Relaxed structures from a DFT study of these cases:
- the reaction Ru(tmm)(CO)3 → Ru(CO)3* + tmm* (Ru(tmm)(CO)3 = tricarbonyl(trimethylenemethane)ruthenium) at a full inhibitor layer of aniline (bound by aniline → C6H6N* + ½ H2; 5.4 per nm²), less one molecule per cell, on bare Cu(111)
- tricarbonyl(trimethylenemethane)ruthenium adsorbed on a full inhibitor layer of aniline (bound by aniline → C6H6N* + ½ H2; 5.4 per nm²), less one molecule per cell, on bare Cu(111)
- the reaction Ru(tmm)(CO)3 → Ru(tmm)(CO)2* + CO* (Ru(tmm)(CO)3 = tricarbonyl(trimethylenemethane)ruthenium) at a full inhibitor layer of aniline (bound by aniline → C6H6N* + ½ H2; 5.4 per nm²), less one molecule per cell, on bare Cu(111)
- the reaction Ru(tmm)(CO)3 → Ru(CO)3* + tmm* (Ru(tmm)(CO)3 = tricarbonyl(trimethylenemethane)ruthenium) at a full inhibitor layer of aniline (bound by aniline → C6H6N* + ½ H2; 5.4 per nm²) on bare Cu(111)
- tricarbonyl(trimethylenemethane)ruthenium adsorbed on a full inhibitor layer of aniline (bound by aniline → C6H6N* + ½ H2; 5.4 per nm²) on bare Cu(111)
- the reaction Ru(tmm)(CO)3 → Ru(tmm)(CO)2* + CO* (Ru(tmm)(CO)3 = tricarbonyl(trimethylenemethane)ruthenium) at a full inhibitor layer of aniline (bound by aniline → C6H6N* + ½ H2; 5.4 per nm²) on bare Cu(111)

They can include metastable forms and reference structures, such as a clean host or a free molecule. Learned potentials proposed many of the starting structures, and made any amorphous part.

A slab (C48Cu108H48N8), relaxed in r2SCAN+rVV10 with the first 54 atoms held:
212
Lattice="13.0813 0 0 -6.5407 11.3288 0 0 0 27.5" pbc="T T F"
Cu 2.907 0 6
Cu 7.267 0 6
Cu 11.628 0 6
Cu 0.727 1.259 6
Cu 5.087 1.259 6
Cu 9.448 1.259 6
Cu -1.454 2.518 6
Cu 2.907 2.518 6
Cu 7.267 2.518 6
Cu 0.727 3.776 6
Cu 5.087 3.776 6
Cu 9.448 3.776 6
Cu -1.454 5.035 6
Cu 2.907 5.035 6
Cu 7.267 5.035 6
Cu -3.634 6.294 6
Cu 0.727 6.294 6
Cu 5.087 6.294 6
Cu -1.454 7.553 6
Cu 2.907 7.553 6
Cu 7.267 7.553 6
Cu -3.634 8.811 6
Cu 0.727 8.811 6
Cu 5.087 8.811 6
Cu -5.814 10.07 6
Cu -1.453 10.07 6
Cu 2.907 10.07 6
Cu 1.454 0 8.055
Cu 5.814 0 8.055
Cu 10.174 0 8.055
Cu -0.727 1.259 8.055
Cu 3.634 1.259 8.055
Cu 7.994 1.259 8.055
Cu 1.454 2.518 8.055
Cu 5.814 2.518 8.055
Cu 10.174 2.518 8.055
Cu -0.727 3.776 8.055
Cu 3.634 3.776 8.055
Cu 7.994 3.776 8.055
Cu -2.907 5.035 8.055
Cu 1.454 5.035 8.055
Cu 5.814 5.035 8.055
Cu -0.727 6.294 8.055
Cu 3.634 6.294 8.055
Cu 7.994 6.294 8.055
Cu -2.907 7.553 8.055
Cu 1.454 7.553 8.055
Cu 5.814 7.553 8.055
Cu -5.087 8.811 8.055
Cu -0.727 8.811 8.055
Cu 3.634 8.811 8.055
Cu -2.907 10.07 8.055
Cu 1.454 10.07 8.055
Cu 5.814 10.07 8.055
Cu 6.548 1.197 10.107
Cu 10.887 1.246 10.105
Cu 2.167 1.287 10.143
Cu 4.353 2.494 10.092
Cu 8.717 2.497 10.086
Cu 6.494 3.74 10.099
Cu 10.893 3.742 10.087
Cu 2.184 3.783 10.105
Cu 0.011 5.039 10.074
Cu 4.328 5.002 10.131
Cu 8.743 4.994 10.126
Cu -2.232 6.279 10.092
Cu 2.19 6.333 10.109
Cu 6.567 6.277 10.085
Cu 0.005 7.529 10.083
Cu 4.373 7.546 10.056
Cu -2.189 8.805 10.078
Cu 2.183 8.83 10.053
Cu 6.542 8.758 10.143
Cu -4.349 10.066 10.109
Cu -0.042 10.066 10.121
Cu 4.341 10.052 10.1
Cu -6.529 11.319 10.09
Cu -2.226 11.306 10.147
Cu 2.163 11.28 10.135
Cu -0.033 2.476 10.162
Cu -4.355 7.554 10.154
Cu 11.637 0.008 12.049
Cu -1.447 5.037 12.022
Cu 5.119 6.267 12.033
Cu -1.448 7.499 12.034
Cu 0.75 8.767 12.007
Cu 5.108 1.215 12.078
Cu 9.429 1.18 12.077
Cu 7.269 2.435 12.082
Cu 0.702 3.766 12.064
Cu 7.254 4.935 12.051
Cu 3 7.714 12.052
Cu 7.274 10.03 12.059
Cu 2.832 0.102 12.205
Cu 2.964 2.63 12.169
Cu 5.124 3.744 12.248
Cu 9.413 3.662 12.201
Cu 2.833 5.188 12.161
Cu 9.434 6.223 12.242
Cu 0.69 6.307 12.215
Cu -3.587 8.829 12.164
Cu 5.17 8.834 12.155
Cu -1.473 10.029 12.226
Cu 0.686 1.258 12.279
Cu 11.595 2.532 12.267
Cu 7.287 7.463 12.276
Cu 0.729 11.273 12.272
N 3.776 8.799 13.549
H 3.246 9.668 13.588
N 3.919 3.399 13.829
N 1.869 6.048 13.809
N -2.604 9.445 13.838
N 1.804 0.806 13.898
N 10.729 3.332 13.927
N 8.391 6.85 13.881
H 3.485 4.298 14.037
H 7.119 4.431 13.997
H 2.314 6.942 14.004
H -1.426 6.979 14.045
H 0.311 9.365 14.008
N 0.745 10.29 13.952
H -2.478 4.333 14.083
H 7.118 9.725 14.118
H 2.258 1.671 14.182
H -4.237 7.699 14.211
H -3.057 10.302 14.151
H 0.705 3.659 14.299
H 5.007 6.504 14.263
H 11.579 0.839 14.437
H 5.003 0.953 14.374
H 7.968 1.419 14.758
C 4.132 8.398 14.839
C 7.451 4.845 14.955
C 1.508 5.522 15.049
C 8.099 6.084 15.012
C -1.637 7.487 14.992
C -2.232 8.756 15
C 1.486 0.118 15.071
C 4.222 2.845 15.078
C 4.752 7.166 15.095
C -5.662 10.187 15.064
C 4.766 1.568 15.245
C 10.858 2.744 15.159
C 0.93 4.256 15.186
C 0.96 10.692 15.231
C 11.353 1.438 15.319
C 7.865 0.684 15.553
H 3.398 10.183 15.755
C 3.853 9.217 15.942
H 6.637 3.184 15.999
C 7.17 4.118 16.098
H 3.54 4.589 16.129
H -0.916 5.829 16.127
H 2.202 7.245 16.136
H 0.487 8.759 16.077
C 3.953 3.596 16.235
H 10.12 4.461 16.244
C 1.765 6.258 16.219
C -1.344 6.821 16.172
H 6.727 8.516 16.186
C 7.188 9.491 16.238
C 1.811 0.667 16.326
C 10.561 3.475 16.341
C 8.462 6.548 16.289
C -2.507 9.321 16.254
C 0.783 9.776 16.308
H -2.998 10.282 16.293
H 2.274 1.643 16.37
C 0.66 3.742 16.442
C 5.03 6.763 16.39
H -4.118 7.5 16.374
C 5.006 1.073 16.52
H 0.245 2.75 16.518
H 5.416 0.081 16.628
C 11.683 0.939 16.581
H 5.503 5.806 16.553
H 5.661 11.321 16.649
C 7.967 1.082 16.884
H 8.062 2.138 17.107
C 4.127 8.805 17.238
C 7.527 4.597 17.356
C 8.179 5.823 17.435
C -1.597 7.411 17.407
C -2.182 8.67 17.433
Cu 9.828 0.555 17.457
C 4.206 3.101 17.5
C 1.488 5.736 17.471
C 4.709 7.568 17.478
C -5.545 10.035 17.472
C -4.97 11.3 17.502
C 10.86 2.987 17.591
C 0.935 4.468 17.596
C 0.971 10.142 17.613
C 4.735 1.825 17.656
C 11.462 1.713 17.752
C 7.858 0.144 17.949
H 3.879 9.461 18.07
H 7.28 4.032 18.248
H 1.711 6.333 18.35
H -1.352 6.883 18.321
H 1.853 0.43 18.445
H 3.983 3.722 18.361
H 8.474 6.23 18.397
H -2.411 9.155 18.377
H 0.83 9.406 18.396
H 7.356 9.474 18.383
H 10.658 3.602 18.461
H 4.929 7.239 18.486
H 4.931 1.414 18.639
H 0.723 4.043 18.571
H 11.897 1.412 18.699
H 7.777 0.491 18.974

A slab (C49Cu108H48N7O3Ru), relaxed in r2SCAN+rVV10 with the first 54 atoms held:
216
Lattice="13.0813 0 0 -6.5407 11.3288 0 0 0 30" pbc="T T F"
Cu 2.907 0 6
Cu 7.267 0 6
Cu 11.628 0 6
Cu 0.727 1.259 6
Cu 5.087 1.259 6
Cu 9.448 1.259 6
Cu -1.454 2.518 6
Cu 2.907 2.518 6
Cu 7.267 2.518 6
Cu 0.727 3.776 6
Cu 5.087 3.776 6
Cu 9.448 3.776 6
Cu -1.454 5.035 6
Cu 2.907 5.035 6
Cu 7.267 5.035 6
Cu -3.634 6.294 6
Cu 0.727 6.294 6
Cu 5.087 6.294 6
Cu -1.454 7.553 6
Cu 2.907 7.553 6
Cu 7.267 7.553 6
Cu -3.634 8.811 6
Cu 0.727 8.811 6
Cu 5.087 8.811 6
Cu -5.814 10.07 6
Cu -1.453 10.07 6
Cu 2.907 10.07 6
Cu 1.454 0 8.056
Cu 5.814 0 8.056
Cu 10.174 0 8.056
Cu -0.727 1.259 8.056
Cu 3.634 1.259 8.056
Cu 7.994 1.259 8.056
Cu 1.454 2.518 8.056
Cu 5.814 2.518 8.056
Cu 10.174 2.518 8.056
Cu -0.727 3.776 8.056
Cu 3.634 3.776 8.056
Cu 7.994 3.776 8.056
Cu -2.907 5.035 8.056
Cu 1.454 5.035 8.056
Cu 5.814 5.035 8.056
Cu -0.727 6.294 8.056
Cu 3.634 6.294 8.056
Cu 7.994 6.294 8.056
Cu -2.907 7.553 8.056
Cu 1.454 7.553 8.056
Cu 5.814 7.553 8.056
Cu -5.087 8.811 8.056
Cu -0.727 8.811 8.056
Cu 3.634 8.811 8.056
Cu -2.907 10.07 8.056
Cu 1.454 10.07 8.056
Cu 5.814 10.07 8.056
Cu 6.54 1.205 10.098
Cu 10.896 1.227 10.069
Cu 2.174 1.278 10.113
Cu -0.004 2.483 10.101
Cu 4.352 2.497 10.083
Cu 8.714 2.514 10.062
Cu 2.172 3.776 10.102
Cu 6.491 3.752 10.095
Cu 10.904 3.761 10.069
Cu 4.316 5.002 10.132
Cu 8.732 5.038 10.09
Cu 0.008 5.059 10.086
Cu -2.211 6.292 10.108
Cu 2.186 6.313 10.134
Cu 6.552 6.283 10.089
Cu 4.356 7.538 10.092
Cu -2.183 8.798 10.08
Cu 2.173 8.795 10.109
Cu 4.388 10.026 10.09
Cu -4.363 10.056 10.115
Cu -6.521 11.315 10.104
Cu -2.223 11.305 10.124
Cu 2.152 11.32 10.072
Cu -4.358 7.562 10.158
Cu 0.03 7.557 10.161
Cu 6.528 8.743 10.179
Cu -0.024 10.048 10.15
Cu 7.257 4.942 12.041
Cu 5.107 6.228 12.047
Cu 2.946 10.136 12.01
Cu 5.106 1.212 12.065
Cu 9.455 1.269 12.079
Cu 7.284 2.468 12.057
Cu 11.598 2.487 12.099
Cu 2.949 2.582 12.14
Cu 0.67 3.741 12.057
Cu 9.467 3.736 12.09
Cu -1.478 5.005 12.069
Cu -1.429 7.513 12.079
Cu 7.229 9.997 12.098
Cu 5.087 11.319 12.092
Cu 2.799 0.09 12.159
Cu 0.671 1.273 12.238
Cu 5.11 3.736 12.238
Cu 2.791 5.1 12.18
Cu -3.602 6.269 12.234
Cu 2.988 7.601 12.175
Cu -3.59 8.828 12.178
Cu -1.496 10.048 12.16
Cu 0.692 6.316 12.254
Cu 7.298 7.418 12.296
Cu 0.793 8.83 12.255
Cu 5.131 8.764 12.295
Cu 0.732 11.327 12.254
N 1.827 0.776 13.829
N 3.958 3.276 13.801
H 8.204 4.118 13.789
N -2.614 9.637 13.793
N 1.638 5.783 13.909
N 8.49 6.806 13.9
N 3.97 8.215 13.854
N 0.748 10.154 13.866
H -0.509 4.128 13.968
H 5.339 5.844 14.04
H -5.328 9.503 14.027
H -3.059 10.529 14.014
H 9.497 0.37 14.138
H 3.368 4.059 14.087
H 2.236 1.636 14.186
H 6.154 1.725 14.23
H 2.269 6.507 14.245
H 3.514 9.065 14.182
H -0.178 9.869 14.178
H -1.533 7.192 14.283
H -4.291 7.701 14.278
C 8.37 4.523 14.797
C 1.179 0.142 14.899
C -0.074 4.352 14.947
C -5.67 10.109 14.871
C 4.363 2.654 14.998
C 1.029 5.213 15.033
C 8.482 5.906 14.977
C 5.028 6.292 14.99
C 4.337 7.507 15.012
C -2.279 9.079 15.035
C 1.493 10.386 15.032
C 5.523 1.881 15.107
C 2.61 11.232 15.063
C -1.722 7.803 15.169
H 8.389 2.566 15.647
C 8.46 3.627 15.848
H 6.603 8.415 15.897
C 6.794 9.48 15.942
H -1.549 3.184 15.958
C 0.838 0.863 16.052
H 1.058 1.921 16.096
H 2.729 3.496 16.102
C -0.674 3.814 16.076
H 5.934 4.709 16.108
H -2.94 10.82 16.125
H 10.646 0.881 16.237
C 3.619 2.883 16.163
C 5.382 5.639 16.162
C -2.525 9.821 16.206
C 9.785 0.222 16.258
C 5.938 1.403 16.342
C 1.508 5.509 16.323
C 8.64 6.361 16.296
C 4.015 8.039 16.268
H 3.51 8.991 16.315
H 0.233 9.144 16.256
C 1.073 9.826 16.252
H 6.863 0.85 16.411
H 2.357 6.174 16.431
C -1.451 7.276 16.422
H -1.067 6.272 16.498
H 8.722 7.426 16.487
C 0.203 0.24 17.114
C 8.64 4.094 17.145
C 6.447 10.21 17.071
C -0.175 4.101 17.344
C 4.038 2.407 17.393
C 8.719 5.467 17.354
C 5.052 6.181 17.4
C 4.368 7.39 17.44
C 1.689 10.17 17.445
C 5.207 1.662 17.495
C 0.922 4.953 17.451
C -2.233 9.293 17.453
C 2.775 11.044 17.465
C -1.7 8.014 17.574
H 5.945 9.725 17.898
H -0.073 0.829 17.982
H 8.708 3.398 17.973
H -0.652 3.692 18.227
H 3.454 2.643 18.275
H 5.341 5.668 18.31
H -2.429 9.892 18.335
H 1.327 5.204 18.426
H 8.853 5.858 18.355
H 4.103 7.843 18.391
H 1.316 9.739 18.369
H 3.26 11.306 18.396
H 5.556 1.3 18.455
H -1.489 7.588 18.548
H 2.798 0.345 19.019
O 8.114 8.129 19.212
H 1.548 1.544 19.613
C 2.228 0.735 19.852
C -5.076 9.012 19.93
O 4.967 11.182 20.488
H -2.396 10.392 20.676
C 6.045 10.895 20.752
C 2.761 0.659 21.177
Ru -5.217 10.482 21.15
C -3.017 10.811 21.459
H 1.172 1.871 22.02
C 1.858 1.056 22.212
H -2.686 10.636 22.474
C 7.54 9.421 22.71
H 2.153 0.915 23.245
O 7.378 8.808 23.662

A slab (C49Cu108H48N7O3Ru), relaxed in r2SCAN+rVV10 with the first 54 atoms held:
216
Lattice="13.0813 0 0 -6.5407 11.3288 0 0 0 30" pbc="T T F"
Cu 2.907 0 6
Cu 7.267 0 6
Cu 11.628 0 6
Cu 0.727 1.259 6
Cu 5.087 1.259 6
Cu 9.448 1.259 6
Cu -1.454 2.518 6
Cu 2.907 2.518 6
Cu 7.267 2.518 6
Cu 0.727 3.776 6
Cu 5.087 3.776 6
Cu 9.448 3.776 6
Cu -1.454 5.035 6
Cu 2.907 5.035 6
Cu 7.267 5.035 6
Cu -3.634 6.294 6
Cu 0.727 6.294 6
Cu 5.087 6.294 6
Cu -1.454 7.553 6
Cu 2.907 7.553 6
Cu 7.267 7.553 6
Cu -3.634 8.811 6
Cu 0.727 8.811 6
Cu 5.087 8.811 6
Cu -5.814 10.07 6
Cu -1.453 10.07 6
Cu 2.907 10.07 6
Cu 1.454 0 8.056
Cu 5.814 0 8.056
Cu 10.174 0 8.056
Cu -0.727 1.259 8.056
Cu 3.634 1.259 8.056
Cu 7.994 1.259 8.056
Cu 1.454 2.518 8.056
Cu 5.814 2.518 8.056
Cu 10.174 2.518 8.056
Cu -0.727 3.776 8.056
Cu 3.634 3.776 8.056
Cu 7.994 3.776 8.056
Cu -2.907 5.035 8.056
Cu 1.454 5.035 8.056
Cu 5.814 5.035 8.056
Cu -0.727 6.294 8.056
Cu 3.634 6.294 8.056
Cu 7.994 6.294 8.056
Cu -2.907 7.553 8.056
Cu 1.454 7.553 8.056
Cu 5.814 7.553 8.056
Cu -5.087 8.811 8.056
Cu -0.727 8.811 8.056
Cu 3.634 8.811 8.056
Cu -2.907 10.07 8.056
Cu 1.454 10.07 8.056
Cu 5.814 10.07 8.056
Cu 6.538 1.204 10.099
Cu 10.895 1.225 10.07
Cu 2.173 1.277 10.112
Cu -0.005 2.483 10.101
Cu 4.351 2.496 10.085
Cu 8.713 2.513 10.062
Cu 2.171 3.775 10.103
Cu 6.49 3.751 10.095
Cu 10.904 3.76 10.068
Cu 4.316 5 10.132
Cu 8.73 5.036 10.089
Cu 0.008 5.058 10.085
Cu -2.212 6.291 10.107
Cu 2.185 6.312 10.135
Cu 6.55 6.282 10.089
Cu 4.355 7.537 10.093
Cu -2.184 8.797 10.08
Cu 2.173 8.794 10.111
Cu 4.387 10.024 10.092
Cu -4.364 10.054 10.115
Cu -6.522 11.313 10.104
Cu -2.224 11.304 10.125
Cu 2.151 11.318 10.072
Cu -4.36 7.561 10.157
Cu 0.029 7.556 10.161
Cu 6.526 8.742 10.179
Cu -0.025 10.047 10.151
Cu 7.257 4.941 12.041
Cu 5.105 6.226 12.048
Cu 2.944 10.134 12.013
Cu 5.104 1.212 12.069
Cu 9.453 1.268 12.079
Cu 7.283 2.468 12.056
Cu 11.597 2.487 12.099
Cu 2.949 2.582 12.143
Cu 0.669 3.741 12.058
Cu 9.465 3.735 12.09
Cu -1.479 5.005 12.066
Cu -1.43 7.513 12.08
Cu 7.228 9.995 12.098
Cu 5.086 11.318 12.093
Cu 2.797 0.089 12.158
Cu 0.669 1.275 12.234
Cu 5.11 3.736 12.241
Cu 2.79 5.097 12.18
Cu -3.603 6.266 12.232
Cu 2.987 7.6 12.18
Cu -3.591 8.824 12.175
Cu -1.498 10.047 12.163
Cu 7.269 0 12.253
Cu 0.691 6.319 12.251
Cu 7.296 7.417 12.294
Cu 0.792 8.831 12.257
Cu 5.13 8.762 12.301
N 1.82 0.77 13.821
N 3.968 3.273 13.804
H 8.183 4.116 13.805
N -2.619 9.627 13.794
N 1.629 5.771 13.902
N 8.489 6.806 13.897
N 3.972 8.208 13.864
N 0.748 10.162 13.866
H -0.585 4.204 13.963
H -5.304 9.492 14.034
H -3.068 10.519 14.007
H 9.49 0.39 14.127
H 3.369 4.046 14.098
H 5.341 5.839 14.052
H 2.23 1.627 14.185
H 2.272 6.482 14.244
H 3.518 9.061 14.19
H -0.178 9.877 14.181
H 6.244 1.86 14.263
H -1.52 7.192 14.32
H -4.285 7.702 14.268
C 8.364 4.528 14.807
C 1.154 0.139 14.884
C -0.124 4.387 14.939
C -5.674 10.101 14.862
C 4.365 2.626 14.993
C 1.016 5.197 15.024
C 8.485 5.911 14.976
C 5.017 6.279 15.001
C 4.327 7.495 15.021
C -2.278 9.087 15.042
C 1.494 10.404 15.03
C 5.569 1.928 15.117
C 2.608 11.253 15.054
C -1.711 7.817 15.196
H 8.394 2.577 15.671
H -1.631 3.26 15.949
C 8.467 3.64 15.864
H 6.588 8.41 15.884
C 6.771 9.477 15.925
C 0.78 0.866 16.022
H 0.976 1.928 16.057
C 3.56 2.751 16.133
H 2.637 3.311 16.059
C -0.727 3.849 16.066
H 5.894 4.679 16.119
H -2.946 10.844 16.104
C 9.787 0.249 16.244
H 10.644 0.912 16.217
C 5.348 5.613 16.173
C -2.526 9.847 16.201
C 5.964 1.42 16.347
C 1.529 5.443 16.311
C 8.665 6.373 16.29
C 3.994 8.022 16.278
H 3.492 8.976 16.325
H 0.239 9.167 16.263
C 1.077 9.851 16.254
H 6.923 0.931 16.434
H 2.408 6.066 16.417
C -1.428 7.318 16.458
H 8.761 7.439 16.465
H -1.027 6.321 16.552
C 6.396 10.213 17.041
C 0.141 0.245 17.082
C 8.669 4.113 17.155
C -0.198 4.089 17.331
C 3.949 2.229 17.356
C 0.938 4.889 17.437
C 8.76 5.487 17.353
C 4.998 6.145 17.41
C 1.699 10.197 17.443
C 5.165 1.566 17.474
C 4.322 7.36 17.45
C -2.222 9.348 17.457
C 2.783 11.073 17.455
C -1.677 8.075 17.598
H -0.145 0.839 17.944
H 5.884 9.732 17.863
H 8.753 3.422 17.986
H 3.301 2.355 18.216
H -0.673 3.678 18.214
H 5.256 5.614 18.319
H 8.92 5.882 18.349
H -2.409 9.973 18.324
H 9.812 0.008 18.385
H 5.493 1.171 18.428
H 1.37 5.098 18.41
H 4.04 7.806 18.399
H 1.333 9.769 18.371
H -1.45 7.67 18.577
H -4.541 8.582 18.62
H 6.935 7.718 18.832
C 7.818 8.141 19.297
O 2.025 0.678 19.966
O 4.452 9.902 20.433
C -4.981 11.049 20.386
C 8.267 7.607 20.544
H -2.971 8.748 20.518
C 5.557 9.744 20.694
H 6.326 6.765 21.022
Ru 7.396 9.415 21.089
C -3.733 8.316 21.155
C 7.224 7.205 21.438
H -3.42 8.036 22.153
H 7.485 6.897 22.442
C -5.733 9.955 22.927
O -5.747 10.241 24.034

A slab (C42Cu108H42N7), relaxed in r2SCAN+rVV10 with the first 54 atoms held:
199
Lattice="13.0813 0 0 -6.5407 11.3288 0 0 0 27.5" pbc="T T F"
Cu 2.907 0 6
Cu 7.267 0 6
Cu 11.628 0 6
Cu 0.727 1.259 6
Cu 5.087 1.259 6
Cu 9.448 1.259 6
Cu -1.454 2.518 6
Cu 2.907 2.518 6
Cu 7.267 2.518 6
Cu 0.727 3.776 6
Cu 5.087 3.776 6
Cu 9.448 3.776 6
Cu -1.454 5.035 6
Cu 2.907 5.035 6
Cu 7.267 5.035 6
Cu -3.634 6.294 6
Cu 0.727 6.294 6
Cu 5.087 6.294 6
Cu -1.454 7.553 6
Cu 2.907 7.553 6
Cu 7.267 7.553 6
Cu -3.634 8.811 6
Cu 0.727 8.811 6
Cu 5.087 8.811 6
Cu -5.814 10.07 6
Cu -1.453 10.07 6
Cu 2.907 10.07 6
Cu 1.454 0 8.055
Cu 5.814 0 8.055
Cu 10.174 0 8.055
Cu -0.727 1.259 8.055
Cu 3.634 1.259 8.055
Cu 7.994 1.259 8.055
Cu 1.454 2.518 8.055
Cu 5.814 2.518 8.055
Cu 10.174 2.518 8.055
Cu -0.727 3.776 8.055
Cu 3.634 3.776 8.055
Cu 7.994 3.776 8.055
Cu -2.907 5.035 8.055
Cu 1.454 5.035 8.055
Cu 5.814 5.035 8.055
Cu -0.727 6.294 8.055
Cu 3.634 6.294 8.055
Cu 7.994 6.294 8.055
Cu -2.907 7.553 8.055
Cu 1.454 7.553 8.055
Cu 5.814 7.553 8.055
Cu -5.087 8.811 8.055
Cu -0.727 8.811 8.055
Cu 3.634 8.811 8.055
Cu -2.907 10.07 8.055
Cu 1.454 10.07 8.055
Cu 5.814 10.07 8.055
Cu 6.538 1.206 10.1
Cu 10.894 1.226 10.069
Cu 2.173 1.277 10.116
Cu -0.005 2.482 10.1
Cu 4.352 2.497 10.085
Cu 8.712 2.514 10.062
Cu 2.172 3.774 10.102
Cu 6.491 3.753 10.098
Cu 10.904 3.761 10.067
Cu 4.317 5 10.131
Cu 8.731 5.038 10.09
Cu 0.009 5.058 10.084
Cu -2.211 6.292 10.107
Cu 2.186 6.312 10.133
Cu 6.553 6.282 10.09
Cu 4.355 7.536 10.091
Cu -2.183 8.799 10.08
Cu 2.172 8.794 10.11
Cu 4.386 10.024 10.09
Cu -4.363 10.056 10.114
Cu -6.524 11.314 10.1
Cu -2.225 11.305 10.127
Cu 2.151 11.32 10.072
Cu -4.358 7.562 10.157
Cu 0.03 7.557 10.161
Cu 6.526 8.741 10.175
Cu -0.025 10.049 10.153
Cu 7.262 4.94 12.05
Cu 5.109 6.226 12.046
Cu 2.943 10.135 12.01
Cu 5.103 1.212 12.069
Cu 9.453 1.27 12.08
Cu 7.285 2.471 12.06
Cu 11.595 2.487 12.098
Cu 2.949 2.578 12.145
Cu 0.671 3.739 12.054
Cu 9.465 3.735 12.089
Cu -1.478 5.005 12.065
Cu -1.428 7.514 12.077
Cu 7.225 9.996 12.087
Cu 5.083 11.317 12.09
Cu 2.789 0.091 12.169
Cu 0.661 1.271 12.236
Cu 5.111 3.736 12.24
Cu 2.795 5.094 12.177
Cu -3.6 6.267 12.234
Cu 2.986 7.599 12.174
Cu -3.59 8.831 12.174
Cu -1.496 10.051 12.163
Cu 7.273 0.002 12.255
Cu 0.695 6.317 12.25
Cu 7.299 7.417 12.292
Cu 0.792 8.834 12.26
Cu 5.13 8.761 12.291
N 1.78 0.769 13.838
N 3.971 3.265 13.804
N -2.611 9.637 13.794
H -0.533 4.146 13.944
H 8.269 4.124 13.862
N 1.645 5.761 13.896
N 8.503 6.822 13.895
N 3.972 8.209 13.852
N 0.761 10.171 13.873
H 5.323 5.826 14.032
H -5.412 9.497 13.996
H -3.066 10.522 14.02
H 9.533 0.359 14.136
H 3.372 4.037 14.102
H 2.191 1.626 14.199
H 6.254 1.858 14.24
H 2.28 6.478 14.241
H 3.521 9.061 14.181
H -0.167 9.89 14.187
H -1.462 7.215 14.269
H -4.283 7.727 14.253
C 1.157 0.118 14.914
C -0.081 4.337 14.922
C 8.396 4.563 14.86
C -5.705 10.088 14.869
C 4.379 2.619 14.989
C 1.04 5.174 15.014
C 8.488 5.952 14.996
C 5.007 6.271 14.983
C 4.327 7.491 15.007
C -2.272 9.074 15.033
C 1.508 10.402 15.037
C 5.586 1.923 15.101
C 2.64 11.23 15.063
C -1.681 7.812 15.16
H 8.421 2.64 15.784
H -1.572 3.181 15.922
C 8.47 3.709 15.947
H 6.596 8.378 15.885
C -0.682 3.79 16.045
C 6.805 9.438 15.952
C 0.867 0.811 16.098
C 3.589 2.745 16.139
H 2.668 3.311 16.077
H 5.885 4.669 16.097
H -2.991 10.785 16.133
H 10.704 0.846 16.229
H 1.079 1.869 16.155
C 5.342 5.604 16.153
C -2.55 9.796 16.209
C 9.828 0.208 16.254
C 5.994 1.412 16.325
C 1.538 5.433 16.304
C 8.624 6.454 16.3
C 4.002 8.019 16.265
H 3.506 8.976 16.314
H 0.223 9.197 16.272
C 1.078 9.859 16.262
H 6.955 0.926 16.402
H 2.402 6.075 16.416
C -1.407 7.281 16.41
H 8.715 7.524 16.45
H -0.987 6.29 16.482
C 6.54 10.134 17.124
C 0.305 0.161 17.185
C 8.605 4.223 17.232
C -0.169 4.045 17.313
C 3.991 2.219 17.356
C 0.948 4.871 17.427
C 8.675 5.603 17.393
C 5.007 6.14 17.392
C 4.337 7.358 17.435
C 5.205 1.553 17.461
C -2.263 9.263 17.455
C 1.706 10.192 17.451
C 2.812 11.04 17.463
C -1.69 8 17.567
H 6.095 9.624 17.968
H 0.096 0.73 18.086
H 8.653 3.557 18.085
H 3.353 2.35 18.224
H -0.645 3.629 18.192
H 5.278 5.615 18.3
H -2.493 9.844 18.341
H 5.544 1.154 18.409
H 1.366 5.093 18.402
H 8.786 6.031 18.383
H 4.07 7.807 18.387
H 1.326 9.774 18.377
H 3.309 11.293 18.392
H -1.476 7.571 18.539
